Relaxed surfaces of CuAg5 (Cmmm)

Miller indices refer to the conventional cell with roughly a = 4.0 Å, b = 12.0 Å, c = 4.0 Å. A slab's termination, or an adsorbate's site, needn't be the most stable one. Unless it was free, the lattice is the bulk crystal's, which may come from another functional.

A (131) slab (20 Ag and 4 Cu atoms), relaxed in r2SCAN:
24
Lattice="5.7002 0 0 -1.35 7.4027 0 0 0 21.4423" pbc="T T F"
Ag 0.037 1.626 7.231
Ag 1.504 4.069 7.208
Ag 4.318 4.082 7.207
Ag 0.088 6.617 7.254
Ag 2.935 6.637 7.267
Cu 2.884 1.64 7.414
Ag 4.305 2.427 9.548
Ag 1.434 2.432 9.553
Ag 0.045 4.979 9.578
Ag 2.894 4.97 9.58
Ag 1.492 7.39 9.587
Cu 4.345 7.401 9.566
Ag 1.405 0.779 11.864
Ag 4.256 0.788 11.862
Ag 0.016 3.325 11.889
Ag 2.845 3.33 11.894
Cu 1.455 5.759 11.876
Ag 4.308 5.77 11.855
Cu 4.266 4.117 14.028
Ag -0.054 1.688 14.234
Ag 2.832 1.676 14.236
Ag 1.413 4.131 14.212
Ag 0.012 6.543 14.188
Ag 2.866 6.523 14.175

A (131) slab with H added as an adsorbate (20 Ag, 4 Cu and 1 H atoms), relaxed in r2SCAN with the first 12 atoms held:
25
Lattice="5.7002 0 0 -1.35 7.4027 0 0 0 21.4423" pbc="T T F"
Ag 0.037 1.626 5.981
Ag 1.504 4.069 5.958
Ag 4.318 4.082 5.957
Ag 0.088 6.617 6.004
Ag 2.935 6.637 6.017
Cu 2.884 1.64 6.164
Ag 1.434 2.432 8.303
Ag 4.305 2.427 8.298
Ag 0.045 4.979 8.328
Ag 2.894 4.97 8.33
Ag 1.492 7.39 8.337
Cu 4.345 7.401 8.316
Ag 1.406 0.79 10.619
Ag 4.268 0.797 10.606
Ag 0.023 3.326 10.616
Cu 1.454 5.747 10.631
Ag 4.323 5.761 10.61
Ag 2.851 3.345 10.678
Cu 4.262 4.096 12.85
Ag 2.876 6.505 12.903
Ag 0.02 6.558 12.932
Ag 2.835 1.638 12.981
Ag -0.051 1.661 13.02
Ag 1.431 4.125 13.006
H -0.254 3.478 13.813

A (131) slab with H added as an adsorbate (20 Ag, 4 Cu and 1 H atoms), relaxed in r2SCAN with the first 12 atoms held:
25
Lattice="5.7002 0 0 -1.35 7.4027 0 0 0 21.4423" pbc="T T F"
Ag 0.037 1.626 5.981
Ag 1.504 4.069 5.958
Ag 4.318 4.082 5.957
Ag 0.088 6.617 6.004
Ag 2.935 6.637 6.017
Cu 2.884 1.64 6.164
Ag 1.434 2.432 8.303
Ag 4.305 2.427 8.298
Ag 0.045 4.979 8.328
Ag 2.894 4.97 8.33
Ag 1.492 7.39 8.337
Cu 4.345 7.401 8.316
Ag 4.279 0.792 10.594
Ag 0.034 3.335 10.632
Ag 2.862 3.346 10.634
Cu 1.472 5.776 10.621
Ag 4.334 5.762 10.626
Ag 1.427 0.817 10.65
Cu 4.295 4.132 12.843
Ag 1.43 4.185 12.922
Ag 2.897 6.541 12.909
Ag 0.038 6.593 12.942
Ag -0.008 1.699 13.023
Ag 2.85 1.697 13.028
H 4.286 2.806 13.833

A (131) slab with CO added as an adsorbate (20 Ag, 1 C, 4 Cu and 1 O atoms), relaxed in r2SCAN with the first 12 atoms held:
26
Lattice="5.7002 0 0 -1.35 7.4027 0 0 0 21.4423" pbc="T T F"
Ag 0.037 1.626 5.981
Ag 1.504 4.069 5.958
Ag 4.318 4.082 5.957
Ag 0.088 6.617 6.004
Ag 2.935 6.637 6.017
Cu 2.884 1.64 6.164
Ag 1.434 2.432 8.303
Ag 4.305 2.427 8.298
Ag 0.045 4.979 8.328
Ag 2.894 4.97 8.33
Ag 1.492 7.39 8.337
Cu 4.345 7.401 8.316
Ag 1.407 0.786 10.592
Ag 4.262 0.796 10.599
Cu 1.464 5.764 10.629
Ag 4.312 5.763 10.627
Ag 0.011 3.339 10.654
Ag 2.867 3.34 10.656
Cu 4.289 4.13 12.876
Ag 1.428 4.159 12.928
Ag 0.038 6.581 12.927
Ag 2.867 6.568 12.92
Ag -0.028 1.675 12.965
Ag 2.834 1.672 12.97
C 4.256 4.15 14.715
O 4.241 4.161 15.857
